Relaxed crystal structures

BaIn2 (Imma), relaxed in r2SCAN:
{"group": "Imma", "cell": {"a": 5.28, "b": 8.61, "c": 8.606}, "sites": [["Ba", "4e", 0, 0.25, 0.0479], ["In", "8h", 0, 0.0686, 0.6609]]}

CaIn2 (P63/mmc), relaxed in r2SCAN:
{"group": "P6_3/mmc", "cell": {"a": 4.899, "c": 7.804}, "sites": [["Ca", "2b", 0, 0, 0.25], ["In", "4f", "1/3", "2/3", 0.0498]]}

SrAl2 (Imma), relaxed in r2SCAN:
{"group": "Imma", "cell": {"a": 4.805, "b": 7.934, "c": 7.906}, "sites": [["Sr", "4e", 0, 0.25, 0.0509], ["Al", "8h", 0, 0.0691, 0.6609]]}

SrTl2 (P63/mmc), relaxed in r2SCAN:
{"group": "P6_3/mmc", "cell": {"a": 5.121, "c": 8.319}, "sites": [["Sr", "2b", 0, 0, 0.25], ["Tl", "4f", "1/3", "2/3", 0.0493]]}
